Relaxed point defects in CdS2Hg2Se (I-4m2)

Each is one defect in a periodic cell, named by the atoms that it adds and removes. Nearby atoms may have rearranged, and its site needn't be the most stable one. Unless it was free, the lattice is the bulk crystal's, which may come from another functional.

S in place of one Hg atom (Cd9Hg17S19Se9, charge +1, atomic moments summing to 0.7 μB), relaxed in r2SCAN+rVV10:
54
Lattice="-6.3294 -6.3294 -8.9274 -6.3294 6.3294 -8.9274 6.3294 -6.3294 -8.9274" pbc="T T T"
Se -4.301 -6.299 -22.386
Hg -2.182 -6.321 -20.888
Hg -2.071 -2.159 -20.653
Hg -2.072 -10.525 -20.633
S -6.33 -6.208 -20.157
S -2.081 -8.361 -19.327
S -2.087 -4.301 -19.305
S -6.324 -4.431 -19.064
Cd -0.001 -8.368 -17.853
Cd -4.074 -8.328 -17.803
Cd -4.05 -4.279 -17.735
S 0.001 -10.53 -16.54
S 0.001 -2.159 -16.543
S -8.427 -2.117 -16.478
S -4.237 -2.12 -16.482
S -4.177 -6.327 -16.307
S 0.001 -6.346 -16.345
Hg -10.584 -2 -15.055
Hg -2.079 -1.997 -15.067
Hg -6.332 -2.114 -14.977
Hg -6.33 -6.325 -14.887
Hg -2.077 -6.333 -14.8
Hg 2.079 -6.34 -14.799
Se -6.33 0.026 -13.474
Se -2.026 0.023 -13.459
Se -2.18 -8.578 -13.423
Se 2.18 -8.583 -13.423
Se -6.329 -4.191 -13.377
Se -2.165 -4.106 -13.398
Se 2.164 -4.111 -13.395
Hg -0.003 -4.644 -12.091
Hg 0 -8.439 -12.024
Hg -4.146 0.009 -11.964
Hg -4.255 -4.195 -11.706
Hg -4.259 4.171 -11.726
S 0.001 -6.468 -10.369
S -4.221 -6.346 -10.382
S 4.223 -6.347 -10.382
S -4.251 -2.03 -10.401
S -4.235 2.028 -10.378
S -0.003 -1.636 -10.193
Cd -2.131 -6.352 -8.958
Cd 2.133 -6.352 -8.958
Cd -2.259 -1.996 -8.877
Cd -6.326 2.005 -8.923
Cd -2.272 2.053 -8.808
S -2.055 -4.186 -7.658
S 2.06 -4.188 -7.655
S -2.152 0.005 -7.38
Hg -4.174 -4.322 -6.213
Hg 4.181 -4.32 -6.205
Hg 0.003 -4.194 -6.102
Se 0 -2.148 -4.467
Cd 0.001 -0.011 -0.02

S in place of one Cd atom (Cd8Hg18S19Se9, charge +2), relaxed in r2SCAN+rVV10:
54
Lattice="-6.3294 -6.3294 -8.9274 -6.3294 6.3294 -8.9274 6.3294 -6.3294 -8.9274" pbc="T T T"
Se -4.231 -6.329 -22.239
Hg -6.335 -2.14 -20.723
Hg -6.332 -6.325 -20.572
Hg -2.063 -6.325 -20.609
S -2.123 -8.508 -19.296
S -6.326 -4.19 -19.274
S -2.118 -4.151 -19.292
Cd -4.211 -8.414 -17.856
Cd -4.209 -4.251 -17.858
S 0.01 -0.025 -17.697
S 0 -6.324 -16.611
S 0.015 -11.053 -16.521
S -4.251 -6.334 -16.464
S -8.358 -2.115 -16.504
S -4.292 -2.113 -16.509
S 0.008 -1.66 -16.497
Hg -2.086 -6.324 -15.128
Hg -6.326 -6.327 -14.939
Hg -6.322 -2.122 -14.918
Hg -10.124 -2.068 -14.782
Hg -2.539 -2.078 -14.774
Hg -10.113 2.076 -14.765
Hg -2.543 2.078 -14.769
Se -2.063 -8.395 -13.486
Se 2.054 -8.397 -13.487
Se -2.068 -4.266 -13.48
Se 2.056 -4.258 -13.489
Se -6.331 -4.226 -13.372
Se -6.328 0 -13.374
Se -2.093 -0.001 -13.32
Hg -4.174 -8.373 -11.829
Hg 4.155 -8.366 -11.822
Hg -4.176 -4.289 -11.819
Hg 4.159 -4.288 -11.828
Hg -0.003 -4.176 -11.801
Hg -4.262 0.001 -11.687
S -0.004 -6.324 -10.455
S -4.083 -6.335 -10.365
S 4.081 -6.326 -10.368
S -4.198 -2.177 -10.366
S -4.204 2.175 -10.368
S 0.002 -2.135 -10.345
Cd -2.027 -6.331 -8.952
Cd 2.024 -6.333 -8.964
Cd -6.326 -2.185 -9.031
Cd -6.325 2.221 -9.007
Cd -2.111 -2.085 -8.922
Cd -2.113 2.08 -8.931
S -2.031 -4.223 -7.571
S 2.038 -4.225 -7.58
S -2.076 -0.002 -7.534
Hg -4.24 0.003 -6.199
Hg 0.01 -4.202 -5.99
Se -0.008 -2.103 -4.445

S in place of one Cd atom (Cd8Hg18S19Se9, charge +1, atomic moments summing to 0.7 μB), loosely relaxed in r2SCAN+rVV10:
54
Lattice="-6.3294 -6.3294 -8.9274 -6.3294 6.3294 -8.9274 6.3294 -6.3294 -8.9274" pbc="T T T"
Se -4.132 -6.326 -22.151
Hg -6.34 -2.141 -20.774
Hg -6.329 -6.327 -20.629
Hg -1.982 -6.317 -20.465
S -2.083 -8.556 -19.259
S -6.329 -4.187 -19.291
S -2.077 -4.093 -19.249
Cd -4.208 -8.435 -17.859
Cd -4.212 -4.229 -17.866
Cd 0.001 -8.638 -17.816
Cd 0.001 -3.979 -17.784
S 0.003 -0.042 -17.309
S 0.002 -6.324 -16.644
S -8.37 -2.066 -16.555
S -4.288 -2.065 -16.556
S -4.256 -6.33 -16.491
S 0.005 -10.998 -16.191
S -0.005 -1.724 -16.142
Hg -2.091 -6.331 -15.142
Hg -6.329 -2.053 -14.981
Hg -6.323 -6.324 -14.926
Hg -10.12 -2.019 -14.808
Hg -2.536 -2.028 -14.813
Hg -10.14 2.016 -14.832
Hg -2.513 2.01 -14.823
Se -2.064 -8.433 -13.548
Se 2.047 -8.435 -13.55
Se -6.328 -4.169 -13.452
Se -2.056 -4.238 -13.539
Se 2.056 -4.233 -13.54
Se -6.328 0.003 -13.352
Se -2.194 -0.006 -13.224
Hg -4.175 -8.351 -11.894
Hg 4.151 -8.355 -11.898
Hg -4.166 -4.297 -11.894
Hg 4.167 -4.3 -11.896
Hg 0 -4.174 -11.839
Hg -4.346 0.01 -11.539
S -4.175 -6.323 -10.467
S 0.004 -6.328 -10.496
S 4.183 -6.328 -10.469
S 0.004 -2.137 -10.357
S -4.245 -2.226 -10.331
S -4.251 2.235 -10.323
Cd -2.102 -6.331 -9.095
Cd 2.111 -6.332 -9.097
Cd -2.118 -2.106 -8.937
Cd -2.117 2.099 -8.939
S -2.036 -4.27 -7.627
S 2.048 -4.272 -7.627
S -2.068 -0.003 -7.563
Hg -4.232 0 -6.212
Hg 0.009 -4.264 -6.053
Se -0.007 -2.154 -4.522

Se in place of one Hg atom (Cd9Hg17S18Se10, charge +1, atomic moments summing to 0.7 μB), relaxed in r2SCAN+rVV10:
54
Lattice="-6.3294 -6.3294 -8.9274 -6.3294 6.3294 -8.9274 6.3294 -6.3294 -8.9274" pbc="T T T"
Se -4.247 -6.313 -22.402
Hg -2.152 -6.327 -20.825
Hg -2.065 -10.533 -20.658
Hg -2.062 -2.125 -20.654
S -2.096 -8.389 -19.31
S -2.087 -4.272 -19.308
S -6.324 -4.408 -19.169
Cd -8.463 -0.014 -17.86
Cd -4.195 -0.011 -17.859
Cd -4.096 -8.402 -17.78
Cd -4.102 -4.282 -17.797
S -0.002 -10.523 -16.528
S -8.416 -2.136 -16.498
S -4.248 -2.137 -16.503
S 0.003 -2.144 -16.517
S -4.187 -6.337 -16.363
S 0 -6.334 -16.378
Hg -2.111 -2.053 -15.078
Hg -10.551 -2.047 -15.06
Hg -6.331 -2.121 -14.985
Hg -2.086 -6.324 -14.857
Hg 2.085 -6.326 -14.859
Se -2.077 -0.004 -13.474
Se -2.173 -8.529 -13.407
Se 2.175 -8.53 -13.408
Se -6.33 -4.209 -13.399
Se -2.167 -4.129 -13.402
Se 2.164 -4.133 -13.399
Se -6.329 -0.006 -13.449
Hg 0.002 -8.209 -12.033
Hg -0.003 -4.367 -11.979
Hg -4.175 0.003 -11.902
Hg -4.265 -4.203 -11.732
Hg -4.267 4.202 -11.727
Se 0.01 -0.041 -11.357
S -4.22 -6.331 -10.363
S 4.222 -6.331 -10.361
S -4.241 -2.059 -10.385
S -4.235 2.055 -10.382
S 0.001 -6.323 -10.342
S -0.007 -1.995 -10.193
Cd -2.244 -2.07 -8.852
Cd -6.332 -2.044 -8.934
Cd -6.325 2.041 -8.928
Cd -2.219 2.05 -8.869
Cd -6.328 6.322 -8.932
S -2.08 -4.221 -7.571
S 2.087 -4.223 -7.565
S -2.142 -0.006 -7.435
Hg -4.223 -4.27 -6.16
Hg 4.228 -4.278 -6.145
Hg 0.002 -4.212 -6.052
Hg 0.001 0 -6.012
Se 0.001 -2.126 -4.472

Se in place of one Cd atom (Cd8Hg18S18Se10, charge +2), relaxed in r2SCAN+rVV10:
54
Lattice="-6.3294 -6.3294 -8.9274 -6.3294 6.3294 -8.9274 6.3294 -6.3294 -8.9274" pbc="T T T"
Se -4.231 -6.332 -22.241
Hg -10.495 -2.09 -20.769
Hg -2.176 -2.091 -20.758
Hg -6.335 -2.143 -20.707
Hg -2.061 -6.325 -20.617
S -2.11 -8.494 -19.284
S -6.326 -4.2 -19.272
S -2.108 -4.167 -19.277
Cd -4.209 -8.416 -17.861
Cd -4.21 -4.252 -17.86
Cd -4.319 -0.005 -17.855
Cd -8.342 -0.001 -17.846
S -0.001 -6.334 -16.606
S 0.008 -10.936 -16.508
S -4.241 -6.335 -16.465
S -8.363 -2.123 -16.494
S -4.29 -2.123 -16.497
S 0.002 -1.756 -16.48
Hg -2.081 -6.323 -15.118
Hg -6.329 -6.328 -14.97
Hg -6.325 -2.13 -14.91
Hg -10.167 -2.071 -14.798
Hg -2.487 -2.076 -14.8
Hg -10.157 2.078 -14.782
Hg -2.495 2.076 -14.794
Se -2.056 -8.396 -13.479
Se 2.051 -8.393 -13.474
Se -2.057 -4.263 -13.475
Se 2.053 -4.261 -13.479
Se -6.328 -4.247 -13.372
Se -6.33 0 -13.381
Se -2.099 -0.002 -13.321
Hg -4.164 -4.232 -11.834
Hg -0.001 -4.176 -11.784
Hg 4.159 -4.233 -11.844
Hg -4.269 0.004 -11.694
Hg -0.006 0.002 -11.664
S -4.054 -6.329 -10.385
S -0.004 -6.326 -10.442
S 4.055 -6.325 -10.388
S -4.211 -2.161 -10.352
S -4.215 2.164 -10.354
S 0.003 -2.128 -10.343
Cd -6.326 -2.234 -8.971
Cd -6.324 2.24 -8.953
Cd -2.112 -2.086 -8.928
Cd -2.114 2.082 -8.935
Se -6.325 6.313 -8.929
S -2.036 -4.214 -7.563
S 2.039 -4.217 -7.571
S -2.086 -0.002 -7.537
Hg -4.248 0.003 -6.193
Hg 0.007 -4.193 -5.982
Se -0.006 -2.083 -4.442

Se in place of one Cd atom (Cd8Hg18S18Se10, charge +1, atomic moments summing to 0.7 μB), relaxed in r2SCAN+rVV10:
54
Lattice="-6.3294 -6.3294 -8.9274 -6.3294 6.3294 -8.9274 6.3294 -6.3294 -8.9274" pbc="T T T"
Se -6.276 -6.353 -26.366
Se -4.165 -6.327 -22.199
Hg -6.336 -2.132 -20.743
Hg -6.33 -6.326 -20.65
Hg -2.019 -6.321 -20.543
S -2.088 -8.523 -19.269
S -6.33 -4.199 -19.292
S -2.087 -4.132 -19.261
Cd -4.213 -8.436 -17.87
Cd -4.216 -4.231 -17.868
Cd -0.001 -8.607 -17.832
Cd -0.001 -4.057 -17.817
S 0.001 -6.338 -16.598
S -4.241 -6.335 -16.491
S -8.393 -2.08 -16.532
S -4.276 -2.081 -16.535
S 0.004 -10.813 -16.205
S -0.007 -1.878 -16.175
Hg -2.091 -6.331 -15.107
Hg -6.327 -6.327 -14.958
Hg -6.332 -2.071 -14.979
Hg -10.211 -2.053 -14.827
Hg -2.454 -2.057 -14.839
Hg -2.444 2.047 -14.834
Hg -10.217 2.057 -14.838
Se -2.073 -8.42 -13.494
Se 2.065 -8.417 -13.492
Se -2.064 -4.246 -13.497
Se 2.07 -4.248 -13.493
Se -6.332 -4.191 -13.448
Se -6.33 0.004 -13.37
Se -2.165 -0.007 -13.272
Hg -4.192 -8.399 -11.871
Hg 4.175 -8.394 -11.865
Hg 4.183 -4.258 -11.868
Hg -4.182 -4.238 -11.882
Hg 0.002 -4.19 -11.815
Hg -4.312 0.009 -11.616
S -4.142 -6.315 -10.495
S 0.001 -6.328 -10.451
S 4.164 -6.327 -10.47
S 0.001 -2.129 -10.364
S -4.24 -2.19 -10.338
S -4.244 2.199 -10.334
Cd 2.109 -6.331 -9.052
Cd -2.105 -6.331 -9.049
Cd -2.112 -2.106 -8.94
Cd -2.114 2.102 -8.94
S -2.058 -4.256 -7.603
S 2.061 -4.256 -7.606
S -2.085 -0.003 -7.563
Hg -4.235 0 -6.182
Hg 0.004 -4.245 -6.052
Se -0.007 -2.135 -4.514

Hg in place of one S atom (Cd9Hg19S17Se9, charge +2), relaxed in r2SCAN+rVV10:
54
Lattice="-6.3294 -6.3294 -8.9274 -6.3294 6.3294 -8.9274 6.3294 -6.3294 -8.9274" pbc="T T T"
Se -4.237 -6.433 -22.321
Hg -2.116 -6.354 -20.691
Hg -6.32 -6.329 -20.656
Hg -10.526 -2.128 -20.679
Hg -2.147 -2.118 -20.678
Hg -6.341 -2.14 -20.609
S -2.143 -8.505 -19.283
S -6.33 -4.247 -19.26
S -2.11 -4.244 -19.277
Cd -4.215 -4.254 -17.85
Cd 0.001 -4.242 -17.846
Cd -8.431 -0.051 -17.816
Cd -4.228 -0.048 -17.814
S -8.417 -2.156 -16.461
S -4.246 -2.152 -16.459
S -4.257 -6.346 -16.446
S 0.003 -6.331 -16.401
S -0.004 -2.165 -16.391
Hg 0.004 -10.569 -16.244
Hg -2.174 -6.263 -15.028
Hg -2.187 -2.194 -15.002
Hg -6.334 -2.118 -14.965
Hg -10.059 2.116 -14.586
Hg -2.601 2.124 -14.591
Se -2.078 -8.344 -13.376
Se 2.063 -8.35 -13.375
Se -6.331 -4.25 -13.433
Se -2.071 -4.241 -13.373
Se 2.068 -4.241 -13.373
Se -2.077 -0.091 -13.4
Se -6.321 -0.037 -13.374
Hg -4.233 -4.253 -11.865
Hg 4.229 -4.242 -11.864
Hg -4.189 -0.035 -11.766
Hg -0.002 -4.237 -11.704
S -4.184 -2.183 -10.357
S -4.22 2.077 -10.353
S -4.191 -6.311 -10.345
S 0 -6.343 -10.313
S 4.189 -6.303 -10.344
S -0.001 -2.121 -10.335
Cd -6.327 -1.783 -9.186
Cd -6.331 5.949 -9.168
Cd -2.095 -2.105 -8.901
Cd 2.094 -2.099 -8.904
Cd -2.116 2.072 -8.925
S -2.089 -4.242 -7.53
S 2.089 -4.237 -7.531
S -2.073 -0.02 -7.521
Hg -4.148 0.062 -6.093
Hg -4.153 4.131 -6.081
Hg 0.001 -4.258 -6.021
Hg 0 -0.08 -5.993
Se -0.005 -2.166 -4.422

Hg in place of one Se atom (Cd9Hg19S18Se8, charge -2), loosely relaxed in r2SCAN+rVV10:
54
Lattice="-6.3294 -6.3294 -8.9274 -6.3294 6.3294 -8.9274 6.3294 -6.3294 -8.9274" pbc="T T T"
Se -4.27 -6.331 -22.353
Hg -6.361 -2.075 -20.678
Hg -2.066 -10.55 -19.971
S -1.991 -4.217 -19.555
S -6.351 -4.216 -19.283
S -2.137 -8.219 -19.184
Cd -4.065 -4.209 -18.085
Cd -8.386 0.027 -17.788
Cd -4.309 0.029 -17.797
Cd -0.023 -8.291 -17.734
Cd -0.031 -0.162 -17.731
S -0.027 -10.555 -16.561
S -4.099 -6.271 -16.63
S -8.582 -2.172 -16.613
S -4.117 -2.164 -16.611
S -0.016 -6.196 -16.328
S -0.028 -2.256 -16.321
Hg -6.324 -5.612 -15.302
Hg -6.353 -2.83 -15.27
Hg -2.205 -6.22 -14.924
Hg -2.219 -2.214 -14.912
Hg -6.362 2.115 -14.534
Se -6.355 -0.472 -13.837
Se -2.108 -8.428 -13.435
Se 2.062 -8.435 -13.427
Se -2.11 -0.004 -13.436
Se -2.419 -4.224 -13.191
Se 2.342 -4.217 -13.21
Hg -6.328 -4.252 -12.883
Hg -0.037 -4.217 -12.073
Hg -8.253 -0.008 -12.095
Hg -4.454 -0.002 -12.104
Hg -0.034 -0.023 -11.749
Hg -4.354 -4.224 -10.961
S -4.372 2.109 -10.622
S -0.022 -6.252 -10.393
S -0.023 -2.182 -10.397
S 4.186 -6.553 -10.258
S -4.228 -6.567 -10.234
S -4.228 -1.878 -10.247
Cd -2.304 2.104 -9.149
Cd -6.349 2.107 -8.999
Cd -2.06 -2.14 -8.867
Cd 2.022 -2.141 -8.875
S -2.243 0.053 -7.681
S -2.113 -4.22 -7.479
S 2.053 -4.218 -7.483
Hg -4.264 -4.215 -6.102
Hg 4.202 -4.212 -6.104
Hg -4.15 0.087 -5.999
Hg -4.157 4.146 -6.002
Se -0.015 -1.631 -4.906
Hg -1.918 -2.101 -3.175
Hg 1.882 -2.099 -3.168

Hg in place of one Se atom (Cd9Hg19S18Se8, charge -1, atomic moments summing to 0.6 μB), relaxed in r2SCAN+rVV10:
54
Lattice="-6.3294 -6.3294 -8.9274 -6.3294 6.3294 -8.9274 6.3294 -6.3294 -8.9274" pbc="T T T"
Se -4.263 -6.335 -22.348
Hg -6.358 -2.084 -20.687
S -2.017 -4.216 -19.513
S -6.35 -4.217 -19.285
S -2.142 -8.239 -19.192
Cd -4.09 -4.214 -18.054
Cd -0.025 -8.321 -17.75
Cd -8.392 0.008 -17.798
Cd -4.299 0.011 -17.805
Cd -0.027 -0.127 -17.744
S -4.109 -6.279 -16.587
S -8.58 -2.168 -16.573
S -4.118 -2.161 -16.572
S -0.027 -10.553 -16.53
S -0.018 -6.218 -16.36
S -0.027 -2.232 -16.355
Hg -6.333 -5.626 -15.372
Hg -6.35 -2.804 -15.36
Hg -2.165 -6.23 -14.918
Hg -2.171 -2.204 -14.901
Hg -6.355 2.113 -14.739
Se -6.354 -0.376 -13.784
Se -2.115 -8.424 -13.428
Se 2.066 -8.431 -13.425
Se -2.114 -0.007 -13.427
Se -2.389 -4.226 -13.202
Se 2.312 -4.22 -13.218
Hg -6.335 -4.228 -12.937
Hg -4.417 0.003 -12.058
Hg -0.037 -4.218 -11.993
Hg -8.289 -0.001 -12.049
Hg -0.029 -0.018 -11.755
Hg -4.306 -4.224 -11.053
Hg 4.22 -4.22 -11.125
S -4.351 2.109 -10.581
S -0.02 -6.277 -10.381
S -0.024 -2.163 -10.384
S 4.187 -6.533 -10.265
S -4.227 -1.9 -10.256
S -4.227 -6.547 -10.248
Cd -2.277 2.105 -9.123
Cd -6.352 2.108 -8.999
Cd -2.067 -2.123 -8.872
Cd 2.027 -2.124 -8.882
S -2.243 0.049 -7.644
S -2.121 -4.222 -7.495
S 2.071 -4.22 -7.498
Hg -4.269 -4.217 -6.08
Hg 4.211 -4.212 -6.078
Hg -4.194 0.082 -5.992
Hg -4.203 4.146 -5.988
Se -0.019 -1.734 -4.855
Hg -1.959 -2.105 -3.129
Hg 1.916 -2.109 -3.127

Cd in place of one S atom (Cd10Hg18S17Se9, charge -2), relaxed in r2SCAN+rVV10:
54
Lattice="-6.3294 -6.3294 -8.9274 -6.3294 6.3294 -8.9274 6.3294 -6.3294 -8.9274" pbc="T T T"
Cd -6.285 -5.389 -24.154
Hg -4.224 -8.346 -23.646
Se -4.184 -6.032 -22.436
Hg -6.331 -6.287 -20.821
Hg -6.325 -2.243 -20.82
Hg -2.1 -10.505 -20.667
Hg -2.14 -6.259 -20.69
Hg -10.437 -2.075 -20.602
Hg -2.216 -2.088 -20.647
S -2.088 -8.376 -19.29
S -6.335 -4.281 -19.188
S -2.102 -4.212 -19.174
Cd -8.403 -0.08 -17.838
Cd -4.266 -0.094 -17.848
Cd -0.011 -8.371 -17.657
Cd -4.223 -4.285 -17.75
Cd -0.007 -4.281 -17.725
Cd -0.013 -0.112 -17.736
S -4.189 -6.424 -16.393
S -8.484 -2.153 -16.385
S -4.183 -2.154 -16.379
S -0.007 -2.238 -16.291
Hg -1.852 -9.857 -16.157
S -0.008 -6.277 -16.234
Hg -6.336 -2.116 -14.968
Hg -2.12 -6.574 -14.721
Hg 2.104 -6.602 -14.724
Hg -2.111 -1.992 -14.71
Se -2.138 0.331 -13.523
Se -2.172 -8.807 -13.386
Se 2.157 -8.847 -13.41
Se -6.33 -4.259 -13.395
Se -2.142 -4.276 -13.381
Se 2.138 -4.298 -13.387
Se -6.336 -0.016 -13.366
Hg 0 -4.312 -11.753
Hg -4.167 0.078 -11.8
Hg -4.233 -4.16 -11.73
S -0.001 -2.082 -10.505
S -0.006 -6.484 -10.434
S -4.244 -2.018 -10.38
S -4.258 -6.289 -10.272
S 4.246 -6.313 -10.287
S -4.245 2.108 -10.248
Cd -2.052 -2.135 -8.992
Cd 2.046 -2.137 -8.985
Cd -2.123 2.043 -8.828
S -1.859 -4.274 -7.652
S 1.9 -4.282 -7.666
S -2.152 -0.094 -7.468
Hg -4.445 -3.526 -7.336
Hg -0.009 -0.072 -6.054
Hg 0.033 -4.157 -5.924
Se 0.008 -2.082 -4.333

Cd in place of one S atom (Cd10Hg18S17Se9, charge -1, atomic moments summing to 0.7 μB), relaxed in r2SCAN+rVV10:
54
Lattice="-6.3294 -6.3294 -8.9274 -6.3294 6.3294 -8.9274 6.3294 -6.3294 -8.9274" pbc="T T T"
Cd -6.319 -5.745 -24.102
Hg -4.166 -8.359 -23.644
Se -4.154 -6.048 -22.396
Hg -6.326 -6.27 -20.791
Hg -6.335 -2.188 -20.832
Hg -2.092 -10.521 -20.679
Hg -2.097 -6.283 -20.652
Hg -10.492 -2.108 -20.674
Hg -2.169 -2.115 -20.688
S -2.08 -8.411 -19.262
S -6.331 -4.232 -19.211
S -2.092 -4.203 -19.194
Cd -4.221 -4.238 -17.779
Cd 0 -0.179 -17.811
Cd -8.417 -0.023 -17.835
Cd -4.242 -0.03 -17.839
Cd -0.002 -8.392 -17.699
Cd -0.001 -4.29 -17.738
S -4.182 -6.371 -16.412
S -8.476 -2.111 -16.401
S -4.183 -2.113 -16.399
S -0.004 -6.303 -16.275
S 0 -2.26 -16.274
Hg -1.709 -9.945 -16.061
Hg -6.33 -2.12 -14.992
Hg -2.121 -6.528 -14.758
Hg 2.105 -6.543 -14.756
Hg -2.161 -2.018 -14.717
Se -2.17 0.298 -13.477
Se -2.156 -8.775 -13.439
Se 2.146 -8.794 -13.445
Se -2.136 -4.275 -13.367
Se 2.131 -4.286 -13.367
Se -6.329 -4.241 -13.402
Se -6.328 -0.019 -13.377
Hg -0.003 -4.293 -11.747
Hg -4.241 -4.187 -11.749
Hg -4.225 0.05 -11.735
S -0.002 -2.077 -10.471
S -0.001 -6.442 -10.392
S -4.241 -6.321 -10.309
S 4.243 -6.33 -10.313
S -4.252 -2.074 -10.336
S -4.239 2.125 -10.267
Cd -2.055 -2.084 -8.976
Cd 2.053 -2.088 -8.977
Cd -2.111 2.091 -8.851
S -2.007 -4.207 -7.588
S 2.017 -4.215 -7.592
S -2.157 -0.04 -7.482
Hg -4.609 -3.646 -7.148
Hg -0.006 -0.021 -6.093
Hg 0.015 -4.188 -5.959
Se 0.001 -2.073 -4.412

Cd in place of one Se atom (Cd10Hg18S18Se8, charge +4), relaxed in r2SCAN+rVV10:
54
Lattice="-6.3294 -6.3294 -8.9274 -6.3294 6.3294 -8.9274 6.3294 -6.3294 -8.9274" pbc="T T T"
Se -4.108 -6.15 -22.328
Hg -10.39 -2.159 -20.781
Hg -6.239 -6.371 -20.729
Hg -6.243 -2.067 -20.712
S -6.082 -4.225 -19.411
S -2.041 -8.347 -19.308
S -1.92 -4.214 -19.314
Cd -8.199 -4.226 -18.185
Cd -4.047 -4.224 -17.954
Cd -4.133 -8.417 -17.844
Cd 0.019 -8.399 -17.798
Cd -8.465 -0.019 -17.789
Cd -4.132 -0.028 -17.841
Cd 0.014 -0.046 -17.798
S -0.003 -10.553 -16.525
S -4.086 -6.277 -16.5
S -8.384 -2.254 -16.471
S -4.091 -2.172 -16.5
S -0.102 -6.273 -16.442
S -0.107 -2.173 -16.442
Hg -6.215 -1.717 -15.346
Hg -2.109 -10.544 -15.063
Hg -2.179 -6.356 -14.833
Hg -2.187 -2.084 -14.83
Hg 1.484 -6.556 -14.617
Hg 1.492 -1.869 -14.636
Se 2.21 -8.618 -13.397
Se -1.981 -8.503 -13.42
Se -6.233 -0.066 -13.4
Se -1.985 0.064 -13.424
Se -2.207 -4.223 -13.309
Se 1.954 -4.214 -13.208
Hg -4.068 0.059 -11.861
Hg -8.348 0.065 -11.821
Hg -8.347 4.16 -11.84
Hg -0.386 -4.219 -11.403
Hg -3.914 -4.218 -11.275
Hg 3.876 -4.222 -11.291
S 4.285 -6.428 -10.382
S -4.116 2.11 -10.38
S -4.217 -6.453 -10.309
S 0.02 -6.396 -10.262
S -4.214 -1.984 -10.312
S 0.023 -2.041 -10.269
Cd -2.13 -2.093 -8.866
Cd -6.166 2.108 -8.939
S 2.141 -4.223 -7.58
S -1.978 -4.221 -7.523
S -2.058 0.137 -7.539
Hg 0.116 -0.39 -6.421
Hg -4.191 -4.212 -6.318
Cd -2.673 2.109 -6.152
Hg 0.133 -4.217 -5.972
Se 0.105 -2.043 -4.473

Cd in place of one Se atom (Cd10Hg18S18Se8, charge -2), loosely relaxed in r2SCAN+rVV10:
54
Lattice="-6.3294 -6.3294 -8.9274 -6.3294 6.3294 -8.9274 6.3294 -6.3294 -8.9274" pbc="T T T"
Se -4.221 -6.358 -22.394
Hg -6.367 -2.133 -20.805
Hg -1.838 -10.556 -19.546
S -2.001 -4.225 -19.487
S -6.315 -4.217 -19.328
S -2.131 -8.194 -19.003
Cd -4.091 -4.216 -18.052
Cd -4.367 -0.002 -17.733
S -8.46 -2.107 -16.661
S 0.059 -10.557 -16.525
S -4.077 -6.244 -16.545
S -4.08 -2.189 -16.545
S 0.071 -6.211 -16.346
S 0.058 -2.25 -16.344
Hg -2.058 -10.542 -15.079
Hg -6.131 -5.668 -15.095
Hg -6.151 -2.736 -15.124
Hg -10.361 -2.213 -14.998
Hg -2.061 -6.206 -14.89
Hg -2.068 -2.229 -14.876
Hg -6.292 2.119 -14.534
Se -6.357 -0.378 -13.715
Se -2.159 -8.445 -13.46
Se 2.109 -8.412 -13.463
Se -2.164 0.012 -13.461
Cd -7.578 -4.184 -13.358
Se -2.423 -4.224 -13.214
Se 2.37 -4.219 -13.229
Hg -8.306 -0.062 -11.983
Hg -4.425 -0.08 -11.927
Hg -0.039 0.039 -11.884
Hg -0.194 -4.209 -11.825
Hg -5.392 -4.244 -11.678
S -4.293 2.1 -10.574
S -4.246 -6.303 -10.429
S 0.01 -6.333 -10.429
S -4.24 -2.161 -10.442
S 0.009 -2.093 -10.428
S 4.197 -6.589 -10.086
Cd -2.223 2.101 -9.083
Cd -2.143 -6.266 -8.998
Cd -2.147 -2.166 -8.997
Cd -6.301 2.101 -9.008
Cd 1.957 -2.1 -8.801
Cd -6.171 -1.963 -8.816
Cd -6.183 6.164 -8.809
S -2.114 -0.008 -7.715
S -2.007 -4.219 -7.544
S 2.068 -4.217 -7.478
Hg -4.097 -4.215 -6.114
Hg -4.024 0.109 -6.066
Se -0.016 -1.716 -4.786
Hg -1.965 -2.071 -3.068
Hg 1.911 -2.048 -2.999

Cd in place of one Se atom (Cd10Hg18S18Se8, charge -1, atomic moments summing to 0.6 μB), relaxed in r2SCAN+rVV10:
54
Lattice="-6.3294 -6.3294 -8.9274 -6.3294 6.3294 -8.9274 6.3294 -6.3294 -8.9274" pbc="T T T"
Se -4.222 -6.359 -22.38
Hg -6.377 -2.131 -20.789
Hg -1.883 -10.55 -19.549
S -1.993 -4.221 -19.478
S -6.304 -4.217 -19.32
S -2.124 -8.183 -19.031
Cd -4.085 -4.214 -18.045
Cd -4.353 -0.021 -17.738
S -8.462 -2.111 -16.639
S 0.046 -10.556 -16.52
S -4.069 -6.245 -16.523
S -4.074 -2.192 -16.515
S 0.076 -6.21 -16.341
S 0.066 -2.247 -16.338
Hg -6.176 -5.67 -15.225
Hg -6.196 -2.743 -15.231
Hg -2.051 -10.54 -15.054
Hg -10.379 -2.216 -14.965
Hg -2.02 -6.199 -14.859
Hg -2.025 -2.233 -14.845
Hg -6.33 2.115 -14.71
Se -6.329 -0.341 -13.711
Se -2.158 -8.443 -13.451
Se -2.16 0.012 -13.452
Se 2.105 -8.41 -13.45
Cd -7.553 -4.214 -13.368
Se -2.438 -4.223 -13.203
Se 2.397 -4.22 -13.206
Hg -8.298 -0.029 -12.007
Hg -4.402 -0.08 -11.907
Hg -0.046 0.034 -11.868
Hg -0.218 -4.213 -11.814
Hg -5.391 -4.231 -11.662
S -4.287 2.104 -10.564
S -4.251 -6.298 -10.416
S 0.016 -6.332 -10.421
S -4.244 -2.158 -10.426
S 0.017 -2.098 -10.423
S 4.202 -6.59 -10.112
Cd -2.208 2.102 -9.091
Cd -2.136 -6.277 -9.004
Cd -2.136 -2.16 -9.004
Cd -6.295 2.103 -8.999
Cd 1.973 -2.088 -8.81
Cd -6.185 -1.964 -8.806
Cd -6.196 6.168 -8.801
S -2.124 -0.007 -7.702
S -2.045 -4.221 -7.547
S 2.078 -4.22 -7.49
Hg -4.141 -4.216 -6.087
Hg -4.043 0.111 -6.035
Se 0.007 -1.763 -4.783
Hg -1.964 -2.089 -3.088
Hg 1.931 -2.039 -2.979
